Relaxed point defects in AlIn6As7 (R3)

Each is one defect in a periodic cell, named by the atoms that it adds and removes. Nearby atoms may have rearranged, and its site needn't be the most stable one. Unless it was free, the lattice is the bulk crystal's, which may come from another functional.

One As vacancy (Al4As27In24, charge -3), relaxed in r2SCAN+rVV10:
55
Lattice="-5.6276 9.7473 0 5.6276 9.7473 0 0 6.4982 -13.9012" pbc="T T T"
In 0.762 10.764 -13.871
Al -5.594 16.238 -13.883
In 2.348 18.999 -13.851
In -1.589 17.695 -13.85
In -0.834 21.911 -13.791
In 1.521 15.082 -13.333
As 0.1 6.54 -11.424
As -2.418 13.349 -11.321
As 0.947 10.874 -11.234
As -1.386 17.531 -11.209
As 2.294 18.81 -11.203
As -0.942 21.709 -11.156
In 3.084 16.104 -10.815
In -0.32 14.934 -10.725
In 1.762 8.414 -10.522
In -1.604 10.984 -10.486
In -4.854 13.885 -10.524
Al -0.005 19.462 -10.483
In 2.214 13.201 -10.287
As 3.232 16.68 -8.037
As 0.014 19.456 -7.986
As 1.637 8.337 -7.867
As -0.773 15.152 -7.934
As -1.499 11.211 -7.799
As -4.864 13.927 -7.847
As 2.318 12.604 -7.65
In 0.804 17.083 -7.066
In -0.828 8.784 -7
In 3.236 10.239 -7.005
In -4.007 11.59 -7.038
Al -0.016 13.031 -6.956
In -3.171 15.75 -6.965
In 3.99 14.475 -6.848
As -0.045 13.014 -4.495
As 3.245 10.235 -4.36
As -4.022 11.585 -4.385
As 0.763 17.167 -4.402
As 2.289 6.109 -4.286
As -0.78 8.679 -4.339
As -1.495 4.772 -4.199
In 0.76 10.684 -3.566
In -3.219 9.256 -3.454
In -2.45 13.505 -3.489
In 1.591 14.848 -3.5
Al 0.018 6.55 -3.375
In 4.834 12.102 -3.39
In -1.637 17.668 -3.344
As 0.778 10.663 -0.96
As 0.096 6.641 -0.908
As -2.416 13.517 -0.862
As 1.566 14.841 -0.873
As -3.297 9.332 -0.82
As -0.765 2.229 -0.747
As 4.003 8.05 -0.705
In -2.394 6.955 -0.043

One As vacancy (Al4As27In24, charge +1), relaxed in r2SCAN+rVV10:
55
Lattice="-5.6276 9.7473 0 5.6276 9.7473 0 0 6.4982 -13.9012" pbc="T T T"
In -2.433 13.493 -13.898
Al -0.02 6.539 -13.842
In -1.667 17.656 -13.821
In 2.425 19.033 -13.827
In -0.796 21.799 -13.837
As -0.165 6.535 -11.386
As 0.83 10.732 -11.337
As -2.209 13.492 -11.282
As -1.471 17.67 -11.202
As 2.239 18.996 -11.2
As -0.744 21.774 -11.207
In 1.624 8.332 -10.45
In -4.721 14.018 -10.483
In -0.304 15.307 -10.467
In 2.859 16.462 -10.484
In -1.626 11.076 -10.385
Al -0.046 19.509 -10.395
In 2.445 12.523 -10.305
As 3.199 16.717 -7.858
As 0.009 19.477 -7.935
As 1.622 8.34 -7.834
As -1.505 11.224 -7.754
As -4.825 13.92 -7.85
As -0.717 15.191 -7.817
As 2.304 12.599 -7.699
In 3.232 10.229 -6.991
In -4.007 11.592 -6.997
In -3.183 15.759 -6.979
In -0.801 8.832 -6.945
Al -0.013 13.014 -6.944
In 4.026 14.438 -6.896
In 0.779 17.157 -6.936
As -0.009 13.002 -4.483
As 3.226 10.239 -4.354
As -4.015 11.576 -4.366
As -1.518 4.719 -4.269
As 2.31 6.08 -4.321
As -0.8 8.683 -4.299
As 0.779 17.17 -4.311
In 0.757 10.672 -3.557
Al 0 6.498 -3.527
In -2.428 13.486 -3.54
In 1.613 14.835 -3.496
In -3.23 9.276 -3.41
In 4.84 12.087 -3.433
In -1.645 17.657 -3.44
As -0.038 6.457 -1.042
As 0.75 10.747 -0.901
As -2.378 13.468 -0.909
As 1.622 14.833 -0.862
As -0.778 2.209 -0.796
As 4.146 7.965 -0.759
As -3.355 9.329 -0.764
In 1.608 8.37 -0.426
In 0.814 4.168 -0.06

One As vacancy (Al4As27In24, charge -1), relaxed in r2SCAN+rVV10:
55
Lattice="-5.6276 9.7473 0 5.6276 9.7473 0 0 6.4982 -13.9012" pbc="T T T"
In 0.752 10.717 -13.899
Al 5.569 16.246 -13.822
In 2.331 18.958 -13.813
In -0.854 21.881 -13.823
In 1.231 14.898 -13.498
As 0.059 6.596 -11.364
As -2.329 13.323 -11.371
As 0.985 10.981 -11.275
As -1.475 17.693 -11.271
As 2.342 18.736 -11.165
As -0.676 21.703 -11.2
In -0.46 15.201 -10.951
In 1.701 8.531 -10.474
In -1.559 10.962 -10.455
In -4.717 13.975 -10.506
In 3.174 16.131 -10.408
Al 0.061 19.435 -10.434
In 2.639 13.065 -10.347
As -0.656 15.16 -8.098
As 0.029 19.458 -7.955
As -4.814 13.927 -7.85
As 1.653 8.354 -7.848
As -1.479 11.216 -7.803
As 3.243 16.718 -7.791
As 2.364 12.606 -7.725
In -3.093 15.752 -7.069
In 3.255 10.246 -6.988
In -3.984 11.585 -7.022
Al 0.029 13.031 -7.04
In 0.758 17.105 -6.984
In -0.772 8.842 -6.925
In 4.04 14.433 -6.82
As -0.029 12.998 -4.556
As 2.319 6.107 -4.37
As -4.028 11.578 -4.378
As -0.811 8.694 -4.291
As 3.23 10.245 -4.336
As 0.676 17.159 -4.311
As -1.513 4.737 -4.201
In -2.438 13.506 -3.556
Al 0.02 6.525 -3.496
In 0.752 10.681 -3.546
In 1.573 14.827 -3.516
In -3.272 9.248 -3.432
In 4.837 12.092 -3.377
In -1.738 17.681 -3.261
As -0.019 6.511 -1.028
As 0.72 10.649 -0.914
As -2.442 13.53 -0.926
As 1.529 14.777 -0.888
As -3.389 9.311 -0.788
As -0.803 2.212 -0.737
As 3.869 8.041 -0.56
In -2.472 6.92 -0.098
In -1.681 11.215 -0.007

One As vacancy (Al4As27In24, charge -2, atomic moments summing to 0.5 μB), relaxed in r2SCAN+rVV10:
55
Lattice="-5.6276 9.7473 0 5.6276 9.7473 0 0 6.4982 -13.9012" pbc="T T T"
Al -0.011 6.501 -13.851
In 0.756 10.748 -13.893
In -1.637 17.71 -13.87
In 2.339 18.975 -13.835
In -0.838 21.9 -13.81
In 1.383 14.98 -13.418
As 0.072 6.571 -11.391
As 0.958 10.933 -11.26
As -2.368 13.332 -11.348
As -1.436 17.594 -11.234
As 2.311 18.761 -11.188
As -0.809 21.705 -11.177
In -0.353 15.059 -10.83
In 3.121 16.112 -10.59
In 1.73 8.476 -10.498
In -1.59 10.968 -10.471
In -4.779 13.931 -10.516
Al 0.017 19.439 -10.459
In 2.443 13.124 -10.331
As -0.72 15.155 -8.005
As 0.021 19.454 -7.972
As 1.645 8.346 -7.858
As 3.237 16.701 -7.911
As -1.491 11.21 -7.803
As -4.838 13.927 -7.85
As 2.336 12.607 -7.694
In -0.796 8.814 -6.961
In 3.245 10.244 -7
In -3.998 11.585 -7.032
Al 0.003 13.029 -6.999
In -3.132 15.749 -7.009
In 0.779 17.092 -7.019
In 4.015 14.451 -6.837
As -0.038 13.004 -4.527
As 3.236 10.246 -4.35
As -4.025 11.586 -4.383
As 0.722 17.166 -4.354
As 2.301 6.111 -4.323
As -0.797 8.69 -4.315
As -1.507 4.754 -4.205
In 0.756 10.683 -3.551
In -2.443 13.51 -3.522
In 1.579 14.837 -3.51
Al 0.014 6.538 -3.439
In -3.245 9.258 -3.441
In 4.835 12.1 -3.383
In -1.686 17.68 -3.307
As 0.036 6.582 -0.975
As 0.745 10.657 -0.933
As -2.427 13.527 -0.892
As 1.551 14.808 -0.883
As -3.343 9.326 -0.802
As -0.784 2.225 -0.742
As 3.947 8.05 -0.64
In -2.434 6.94 -0.074

One As vacancy (Al4As27In24, charge -4, atomic moments summing to 0.5 μB), relaxed in r2SCAN+rVV10:
55
Lattice="-5.6276 9.7473 0 5.6276 9.7473 0 0 6.4982 -13.9012" pbc="T T T"
In 0.748 10.726 -13.878
Al -5.593 16.222 -13.866
In -1.556 17.69 -13.842
In 2.345 18.973 -13.841
In -0.809 21.902 -13.799
In 1.568 14.894 -13.246
As 0.007 6.523 -11.407
As -2.351 13.492 -11.285
As 0.894 10.804 -11.246
As -1.428 17.616 -11.204
As 2.309 18.919 -11.196
As -0.889 21.711 -11.167
In 2.931 16.181 -10.759
In -0.217 15.118 -10.67
In 1.692 8.37 -10.532
In -1.626 11.093 -10.485
In 2.216 13.166 -10.526
In -4.833 13.902 -10.539
Al 0.004 19.501 -10.495
As 3.246 16.691 -8.004
As 0.013 19.454 -7.987
As 1.639 8.324 -7.865
As -4.863 13.922 -7.853
As -0.789 15.154 -7.887
As -1.493 11.213 -7.789
As 2.297 12.595 -7.795
In 0.809 17.082 -7.062
In -0.815 8.786 -6.977
In 3.219 10.263 -7.034
In -4.005 11.584 -7.037
Al 0.006 13.026 -6.965
In 3.96 14.427 -6.906
In -3.183 15.742 -6.929
As -0.023 13.005 -4.496
As 3.23 10.235 -4.379
As -4.015 11.588 -4.38
As 0.773 17.175 -4.401
As 2.279 6.113 -4.262
As -0.773 8.684 -4.312
As -1.504 4.745 -4.25
In 0.765 10.686 -3.494
In -2.434 13.512 -3.488
In 1.602 14.852 -3.502
Al -0.015 6.521 -3.388
In -3.217 9.26 -3.433
In 4.828 12.088 -3.398
In -1.626 17.678 -3.353
As 0.069 6.588 -0.94
As 0.82 10.56 -0.886
As -2.405 13.507 -0.861
As 1.588 14.825 -0.874
As -0.77 2.197 -0.761
As -3.288 9.334 -0.798
As 4.031 8.036 -0.728
In -2.385 6.953 -0.011

One Al vacancy (Al3As28In24, charge -3), loosely relaxed in r2SCAN+rVV10:
55
Lattice="-5.6276 9.7473 0 5.6276 9.7473 0 0 6.4982 -13.9012" pbc="T T T"
As -0.002 6.48 -11.765
As 0.79 10.642 -11.339
As -2.419 13.48 -11.339
As 1.628 14.833 -11.343
As -1.527 17.729 -11.254
As 2.306 19.05 -11.252
As -0.751 21.697 -11.245
In 1.531 8.23 -10.538
In -4.896 14.042 -10.519
In 3.339 16.701 -10.533
Al 0.003 19.492 -10.462
In -1.63 11.156 -10.428
In 2.409 12.502 -10.432
In -0.792 15.333 -10.429
As 0.009 19.483 -7.978
As 1.624 8.327 -7.875
As -4.833 13.919 -7.857
As 3.235 16.719 -7.865
As -1.504 11.222 -7.766
As 2.302 12.574 -7.765
As -0.773 15.185 -7.764
In 3.216 10.225 -6.98
In -4.009 11.592 -6.974
In 0.787 17.165 -6.966
In -0.785 8.823 -6.906
Al 0 12.996 -6.936
In 4.012 14.405 -6.898
In -3.224 15.77 -6.897
As 0.002 12.985 -4.471
As 3.269 10.216 -4.352
As -1.517 4.72 -4.267
As 2.306 6.088 -4.259
As -0.782 8.696 -4.271
As -4.039 11.565 -4.348
As 0.774 17.198 -4.339
Al -0.009 6.499 -3.463
In 0.814 10.658 -3.483
In -2.437 13.466 -3.483
In 1.606 14.866 -3.481
In -3.212 9.273 -3.292
In 4.822 12.094 -3.277
In -1.635 17.651 -3.27
As -0.01 6.479 -1.004
As 0.828 10.653 -0.857
As -2.392 13.461 -0.855
As 1.605 14.84 -0.857
As -0.676 1.902 -0.691
As 4.302 8.194 -0.674
As -3.582 9.399 -0.696
In 0.682 4.071 -0.115
In -2.45 7.111 -0.113
In 1.737 8.277 -0.112
In -1.652 11.048 -0.033
In 2.542 12.521 -0.03
In -0.858 15.44 -0.02

One Al vacancy (Al3As28In24, charge -2, atomic moments summing to 0.6 μB), relaxed in r2SCAN+rVV10:
55
Lattice="-5.6276 9.7473 0 5.6276 9.7473 0 0 6.4982 -13.9012" pbc="T T T"
In -0.808 21.929 -13.882
As -0.017 6.471 -11.742
As 0.784 10.623 -11.324
As -2.431 13.482 -11.334
As 1.617 14.834 -11.342
As -1.535 17.727 -11.256
As 2.298 19.036 -11.246
As -0.754 21.702 -11.23
In 1.529 8.211 -10.524
In -4.898 14.05 -10.493
In 3.337 16.687 -10.513
Al -0.005 19.486 -10.456
In -1.641 11.152 -10.431
In 2.401 12.505 -10.431
In -0.801 15.333 -10.422
As 0.007 19.48 -7.976
As 1.621 8.325 -7.874
As 3.228 16.717 -7.856
As -1.502 11.22 -7.771
As 2.298 12.574 -7.771
As -4.831 13.913 -7.842
As -0.777 15.185 -7.761
In 3.211 10.225 -7
In -4.006 11.586 -6.978
In 0.783 17.164 -6.966
In -0.788 8.82 -6.912
Al -0.004 12.997 -6.941
In 4.01 14.403 -6.904
In -3.225 15.773 -6.893
As 0.005 12.986 -4.471
As 3.262 10.221 -4.371
As -1.512 4.724 -4.267
As 2.316 6.093 -4.255
As -0.77 8.689 -4.276
As -4.016 11.567 -4.35
As 0.79 17.209 -4.334
Al 0.002 6.498 -3.459
In 0.812 10.658 -3.493
In -2.426 13.479 -3.487
In 1.61 14.869 -3.493
In -3.189 9.282 -3.302
In 4.83 12.087 -3.345
In -1.621 17.671 -3.31
As -0.011 6.454 -0.992
As 0.807 10.644 -0.864
As -2.372 13.475 -0.854
As 1.63 14.858 -0.863
As -0.723 1.969 -0.747
As 4.272 8.186 -0.709
As -3.582 9.404 -0.719
In 0.743 4.069 -0.072
In -2.431 7.122 -0.09
In 1.723 8.276 -0.097
In -1.657 11.044 -0.022
In 2.488 12.495 -0.001

One In vacancy (Al4As28In23, charge -3), loosely relaxed in r2SCAN+rVV10:
55
Lattice="-5.6276 9.7473 0 5.6276 9.7473 0 0 6.4982 -13.9012" pbc="T T T"
As 1.628 14.857 -11.752
As -0.012 6.503 -11.447
As 0.813 10.692 -11.337
As -2.382 13.488 -11.343
As -1.492 17.711 -11.25
As 2.289 19.064 -11.248
As -0.807 21.701 -11.24
In 1.633 8.346 -10.517
In 2.35 12.683 -10.476
In -4.843 13.921 -10.502
In -0.634 15.303 -10.473
In 3.114 16.635 -10.541
Al -0.012 19.508 -10.451
In -1.622 11.15 -10.436
As -0.002 19.488 -7.965
As 1.622 8.332 -7.865
As 3.224 16.725 -7.873
As -1.503 11.22 -7.77
As 2.291 12.6 -7.791
As -4.841 13.927 -7.843
As -0.771 15.17 -7.786
In 3.2 10.255 -6.995
In -4.007 11.593 -6.981
In 0.772 17.153 -6.972
In -0.791 8.825 -6.904
Al 0.001 12.993 -6.924
In 3.992 14.417 -6.892
In -3.209 15.771 -6.891
As -0.004 12.957 -4.457
As 3.196 10.235 -4.363
As -1.517 4.731 -4.257
As 2.295 6.114 -4.252
As -0.765 8.684 -4.271
As -4.012 11.584 -4.349
As 0.742 17.175 -4.337
In -2.42 13.514 -3.478
In 1.594 14.837 -3.485
Al -0.02 6.495 -3.359
In -3.214 9.251 -3.408
In 4.813 12.071 -3.403
In 0.768 10.661 -3.316
In -1.648 17.702 -3.263
As 0.174 6.716 -0.93
As -2.377 13.474 -0.851
As 1.578 14.793 -0.86
As -0.767 2.204 -0.77
As -3.296 9.308 -0.773
As 0.938 10.217 -0.723
As 3.826 8.121 -0.645
In 0.737 4.286 -0.112
In -2.316 6.913 -0.119
In -1.453 11.123 -0.038
In 2.291 12.371 -0.035
In -0.847 15.495 -0.013
Al -0.017 19.438 -0.045

One In vacancy (Al4As28In23, charge -2, atomic moments summing to 0.6 μB), loosely relaxed in r2SCAN+rVV10:
55
Lattice="-5.6276 9.7473 0 5.6276 9.7473 0 0 6.4982 -13.9012" pbc="T T T"
In 2.348 18.861 -13.893
In -0.837 21.994 -13.89
As 1.616 14.852 -11.772
As -0.019 6.503 -11.44
As 0.82 10.7 -11.313
As -2.392 13.479 -11.331
As -1.496 17.699 -11.24
As 2.282 19.046 -11.234
As -0.813 21.707 -11.234
In 1.63 8.338 -10.506
In 2.354 12.698 -10.454
In -4.849 13.925 -10.486
In -0.633 15.285 -10.463
In 3.113 16.613 -10.528
In -1.624 11.143 -10.431
Al -0.019 19.506 -10.45
As -0.003 19.484 -7.968
As 1.625 8.334 -7.863
As 3.216 16.719 -7.871
As -1.509 11.22 -7.773
As 2.298 12.61 -7.778
As -4.844 13.928 -7.835
As -0.772 15.164 -7.784
In 3.203 10.259 -7.008
In -4.012 11.591 -6.99
In 0.766 17.152 -6.976
In -0.794 8.825 -6.932
Al 0.003 12.988 -6.93
In 3.998 14.426 -6.878
In -3.209 15.771 -6.902
As 0 12.956 -4.456
As 3.211 10.242 -4.372
As -4.013 11.584 -4.357
As 2.309 6.12 -4.26
As -0.779 8.692 -4.3
As 0.742 17.172 -4.339
As -1.51 4.745 -4.237
In -2.421 13.512 -3.501
In 1.596 14.839 -3.493
Al -0.001 6.529 -3.395
In -3.222 9.252 -3.423
In 0.775 10.642 -3.375
In 4.821 12.083 -3.412
In -1.643 17.711 -3.276
As 0.155 6.734 -0.943
As -2.348 13.474 -0.87
As 1.573 14.764 -0.862
As -0.748 2.23 -0.775
As -3.321 9.288 -0.785
As 0.9 10.247 -0.76
As 3.812 8.13 -0.655
In 0.801 4.294 -0.061
In -2.331 6.907 -0.09
In -1.507 11.087 -0.004
Al -0.023 19.442 -0.029

One interstitial As atom (Al4As29In24, charge +1), relaxed in r2SCAN+rVV10:
57
Lattice="-5.6276 9.7473 0 5.6276 9.7473 0 0 6.4982 -13.9012" pbc="T T T"
In -1.693 17.63 -13.862
In -0.886 21.836 -13.843
As -0.155 6.626 -11.475
As 1.905 18.94 -11.543
As -2.563 13.392 -11.412
As 1.118 10.698 -11.34
As 1.589 14.88 -11.308
As -1.673 17.462 -11.228
As -0.749 21.685 -11.216
In -4.962 14.103 -10.499
Al -0.29 19.344 -10.497
In 1.568 8.274 -10.403
In 3.093 16.861 -10.444
As -3.307 11.259 -10.342
In 2.54 12.668 -10.33
In -0.808 15.106 -10.29
In -0.848 11.075 -9.833
As -0.017 19.463 -8.031
As -4.825 13.964 -7.878
As 1.64 8.339 -7.793
As 3.234 16.802 -7.837
As 2.352 12.632 -7.699
As -0.758 15.171 -7.674
As -1.319 11.273 -7.31
In -3.969 11.591 -7.171
In 3.243 10.263 -6.979
In 0.77 17.194 -6.993
In 4.043 14.476 -6.906
In -3.21 15.763 -6.874
In -0.73 8.772 -6.774
Al 0.136 13.106 -6.723
As -4.016 11.608 -4.484
As 3.224 10.235 -4.36
As 0.762 17.21 -4.38
As -1.506 4.757 -4.274
As 0.048 13.062 -4.311
As 2.29 6.077 -4.247
As -0.814 8.658 -4.187
In 0.757 10.656 -3.552
In -3.277 9.324 -3.467
In 4.854 12.102 -3.502
In -2.439 13.47 -3.51
In 1.648 14.939 -3.485
Al 0.003 6.488 -3.435
In -1.645 17.659 -3.439
As -0.015 6.489 -0.978
As -0.805 2.202 -0.858
As 0.697 10.62 -0.934
As -2.452 13.457 -0.874
As 1.532 14.878 -0.896
As 4.076 7.979 -0.803
As -3.4 9.335 -0.827
In 2.333 12.511 -0.24
In 0.716 4.167 -0.053
In -2.455 6.991 -0.146
In 1.591 8.35 -0.036
Al 5.561 9.767 -0.03

One interstitial As atom (Al4As29In24, charge +3), loosely relaxed in r2SCAN+rVV10:
57
Lattice="-5.6276 9.7473 0 5.6276 9.7473 0 0 6.4982 -13.9012" pbc="T T T"
In 2.387 18.978 -13.86
In -0.748 21.84 -13.859
In -1.635 17.682 -13.847
As -0.014 6.493 -11.535
As 1.644 14.813 -11.368
As 0.758 10.632 -11.348
As -2.401 13.523 -11.346
As -1.516 17.757 -11.2
As 2.283 19.051 -11.211
As -0.741 21.703 -11.21
In 1.582 8.295 -10.552
In -1.659 11.18 -10.526
In 2.4 12.479 -10.533
In -4.856 13.984 -10.545
In -0.754 15.358 -10.501
In 3.244 16.712 -10.533
Al 0.001 19.516 -10.413
As 1.502 8.19 -7.85
As -1.695 11.507 -7.895
As 2.123 12.252 -7.9
As -0.412 15.242 -7.868
As 0.006 19.538 -7.94
As -4.916 14.101 -7.834
As 3.364 16.634 -7.828
In -0.945 9.248 -6.94
In 3.217 10.066 -6.882
In -4.142 11.694 -6.853
Al -0.004 13 -6.924
In 3.65 14.05 -6.92
In -2.751 15.69 -6.921
In 0.914 17.305 -6.877
As 0.027 6.463 -6.55
As -0.001 12.98 -4.485
As -1.519 4.697 -4.332
As 2.333 6.078 -4.31
As -0.781 8.704 -4.346
As 3.218 10.23 -4.305
As -3.993 11.597 -4.284
As 0.807 17.163 -4.299
Al 0.001 6.494 -3.525
In 0.764 10.677 -3.481
In -2.384 13.493 -3.465
In 1.607 14.813 -3.489
In -3.21 9.262 -3.407
In 4.841 12.077 -3.408
In -1.607 17.671 -3.41
As 0.001 6.474 -1.059
As 0.758 10.649 -0.87
As -2.382 13.51 -0.854
As 1.649 14.809 -0.876
As -0.803 2.192 -0.804
As 4.128 7.952 -0.806
As -3.307 9.349 -0.799
In 0.768 4.154 -0.082
In -2.41 7.001 -0.089
In 1.626 8.319 -0.097
Al -0.001 19.496 -0.092

One interstitial As atom (Al4As29In24, charge -1), loosely relaxed in r2SCAN+rVV10:
57
Lattice="-5.6276 9.7473 0 5.6276 9.7473 0 0 6.4982 -13.9012" pbc="T T T"
In 0.887 10.694 -13.871
Al -5.563 16.325 -13.883
In -1.584 17.71 -13.78
In 2.451 19.022 -13.828
As -1.49 20.82 -12.01
As 0.007 6.609 -11.43
As -2.314 13.418 -11.318
As 1.675 14.844 -11.279
As 0.773 10.703 -11.235
As 2.238 19.076 -11.212
As -1.488 17.57 -11.137
Al -0.064 19.5 -10.462
In 1.67 8.381 -10.43
In -4.652 14.155 -10.449
In 3.215 16.767 -10.416
In -1.652 11.068 -10.345
In 2.452 12.56 -10.328
In -0.749 15.227 -10.309
As -0.532 21.932 -9.905
As 0.001 19.323 -7.952
As 1.637 8.336 -7.795
As -4.695 14.026 -7.752
As 3.27 16.692 -7.795
As -1.532 11.193 -7.71
As 2.258 12.58 -7.669
As -0.733 15.129 -7.673
In -4.09 11.552 -7.118
In 3.244 10.244 -6.99
In -0.778 8.82 -6.879
Al -0.022 12.94 -6.856
In 4.082 14.356 -6.936
In 0.823 17.091 -6.895
In -3.116 15.842 -6.775
As -4.039 11.535 -4.462
As 3.259 10.275 -4.354
As 0.004 12.975 -4.416
As -1.436 4.741 -4.293
As 0.84 17.142 -4.28
As 2.361 6.137 -4.174
As -0.748 8.696 -4.239
In -2.472 13.427 -3.606
In 0.811 10.665 -3.466
In 1.695 14.8 -3.525
Al 0.038 6.52 -3.439
In -3.193 9.293 -3.414
In 4.882 12.11 -3.405
In -1.566 17.734 -3.408
As 0.08 6.503 -0.977
As -2.369 13.449 -1.017
As 1.772 14.847 -0.918
As -0.717 2.256 -0.774
As 4.174 8.084 -0.794
As -3.272 9.376 -0.775
As 0.823 10.685 -0.841
In -0.673 15.41 -0.241
In -2.325 7.043 -0.037
In 1.669 8.359 0

One interstitial As atom (Al4As29In24, charge -3), loosely relaxed in r2SCAN+rVV10:
57
Lattice="-5.6276 9.7473 0 5.6276 9.7473 0 0 6.4982 -13.9012" pbc="T T T"
In 1.695 14.909 -13.895
Al -5.53 16.248 -13.85
In -1.574 17.691 -13.899
As 0.109 6.455 -11.415
As 0.807 10.655 -11.402
As -2.27 13.506 -11.337
As 1.704 14.882 -11.282
As 2.33 19.119 -11.31
As -0.71 21.728 -11.269
As -1.449 17.742 -11.246
In 1.667 8.362 -10.479
In 2.439 12.488 -10.486
In 3.316 16.812 -10.535
Al 0.036 19.537 -10.466
In -1.581 11.16 -10.407
In -4.704 13.889 -10.409
In -0.71 15.368 -10.333
As -0.003 19.572 -8.016
As 1.649 8.304 -7.855
As 2.206 12.5 -7.901
As 3.231 16.852 -7.946
As -1.561 11.208 -7.788
As -4.981 13.989 -7.827
As -0.705 15.23 -7.703
In 3.204 10.251 -7.058
In -4.043 11.698 -7.004
Al -0.038 12.949 -6.978
In 0.811 17.312 -6.993
In -0.757 8.849 -6.917
In -3.205 15.702 -6.914
In 3.289 14.566 -6.67
As -0.297 4.47 -5.121
As -0.18 12.863 -4.52
As 3.203 10.276 -4.428
As -4.022 11.459 -4.352
In 1.656 14.747 -4.412
As 0.833 17.254 -4.366
As -0.697 8.587 -4.29
As 2.419 6.198 -4.243
In -2.552 13.49 -3.554
Al 0.014 6.357 -3.528
In 0.765 10.631 -3.527
In -3.087 9.227 -3.424
In 4.805 12.077 -3.449
In -1.521 17.76 -3.424
As -1.868 4.754 -2.899
As 1.621 14.911 -1.096
As 0.126 6.589 -1.013
As 0.854 10.725 -0.897
As -2.382 13.509 -0.913
As -0.745 2.117 -0.785
As 4.186 8.034 -0.778
As -3.242 9.321 -0.78
In 0.76 4.18 -0.143
In -2.36 6.927 -0.066
In 2.431 12.672 -0.055
In -0.714 15.356 -0.004

One interstitial As atom (Al4As29In24, charge +2, atomic moments summing to 0.5 μB), loosely relaxed in r2SCAN+rVV10:
57
Lattice="-5.6276 9.7473 0 5.6276 9.7473 0 0 6.4982 -13.9012" pbc="T T T"
In 2.393 19.001 -13.854
In -0.771 21.837 -13.852
In -1.622 17.67 -13.84
As -0.026 6.498 -11.48
As 0.756 10.652 -11.37
As -2.389 13.506 -11.37
As 1.627 14.811 -11.376
As -1.507 17.749 -11.202
As 2.282 19.063 -11.213
As -0.767 21.687 -11.214
In 1.594 8.323 -10.565
In -4.849 13.95 -10.578
In -1.654 11.178 -10.494
In 2.385 12.486 -10.498
In -0.769 15.348 -10.482
In 3.205 16.717 -10.513
Al -0.003 19.515 -10.411
As 1.552 8.258 -7.894
As -1.647 11.452 -7.863
As 2.129 12.297 -7.869
As -4.939 13.977 -7.906
As 0.005 19.548 -7.937
As -0.484 15.22 -7.847
As 3.282 16.671 -7.843
As 0.094 6.445 -6.928
In -0.946 9.184 -6.898
In 3.242 10.112 -6.867
In -4.094 11.656 -6.853
Al -0.008 12.993 -6.908
In 3.681 14.092 -6.901
In 0.852 17.28 -6.892
In -2.785 15.674 -6.836
As 0.011 12.986 -4.467
As -0.789 8.742 -4.308
As 3.23 10.208 -4.283
As -4.007 11.617 -4.271
As 4.084 14.42 -4.312
As 0.825 17.178 -4.3
As -3.238 15.824 -4.248
Al 0.005 6.494 -3.672
In 0.775 10.681 -3.47
In 1.614 14.828 -3.476
In -3.21 9.293 -3.388
In 4.82 12.079 -3.386
In -2.368 13.486 -3.444
In -1.572 17.661 -3.367
As -0.001 6.479 -1.154
As 0.777 10.658 -0.859
As 1.631 14.825 -0.865
As -0.792 2.194 -0.781
As 4.129 7.971 -0.762
As -3.316 9.349 -0.777
As -2.386 13.488 -0.839
In 0.76 4.193 -0.106
In -2.382 6.997 -0.115
In 1.599 8.301 -0.109
Al 5.625 9.759 -0.032

One interstitial As atom (Al4As29In24, charge -2, atomic moments summing to 0.5 μB), loosely relaxed in r2SCAN+rVV10:
57
Lattice="-5.6276 9.7473 0 5.6276 9.7473 0 0 6.4982 -13.9012" pbc="T T T"
In -0.732 21.85 -13.885
Al -5.529 16.245 -13.841
As 0.088 6.47 -11.404
As 0.809 10.67 -11.374
As -2.299 13.492 -11.374
As 1.681 14.886 -11.294
As -1.468 17.743 -11.254
As 2.314 19.12 -11.311
As -0.732 21.726 -11.256
In 1.657 8.368 -10.475
In 2.429 12.518 -10.463
In 3.287 16.806 -10.538
Al 0.02 19.533 -10.468
In -1.599 11.163 -10.421
In -4.727 13.897 -10.449
In -0.745 15.36 -10.378
As -0.036 19.57 -8.016
As 1.613 8.323 -7.851
As 2.183 12.532 -7.856
As -5.003 13.973 -7.867
As 3.179 16.853 -7.935
As -1.596 11.207 -7.8
As -0.781 15.217 -7.744
In 3.181 10.257 -7.035
In -4.074 11.687 -6.995
Al -0.09 12.958 -7.012
In 0.738 17.281 -7.037
In -0.791 8.851 -6.914
In -3.268 15.721 -6.909
In 3.489 14.54 -6.782
As -0.265 4.49 -5.076
As -0.13 12.869 -4.557
As 3.256 10.254 -4.409
As 0.872 17.237 -4.419
As -0.682 8.615 -4.291
As -3.978 11.485 -4.349
In 1.667 14.747 -4.209
As -3.18 15.938 -4.245
Al 0.057 6.412 -3.514
In 0.813 10.636 -3.528
In -2.487 13.502 -3.54
In -3.079 9.233 -3.43
In 4.851 12.049 -3.416
In -1.474 17.724 -3.416
As -1.785 4.751 -2.887
As 1.58 14.892 -1.105
As 0.135 6.582 -1.003
As 0.854 10.72 -0.904
As -2.372 13.5 -0.906
As -0.733 2.123 -0.755
As 4.201 8.028 -0.779
As -3.248 9.318 -0.792
In 0.782 4.18 -0.112
In -2.371 6.92 -0.112
In 2.428 12.658 -0.056
In 1.71 8.412 -0.009
In -1.572 11.179 -0.001
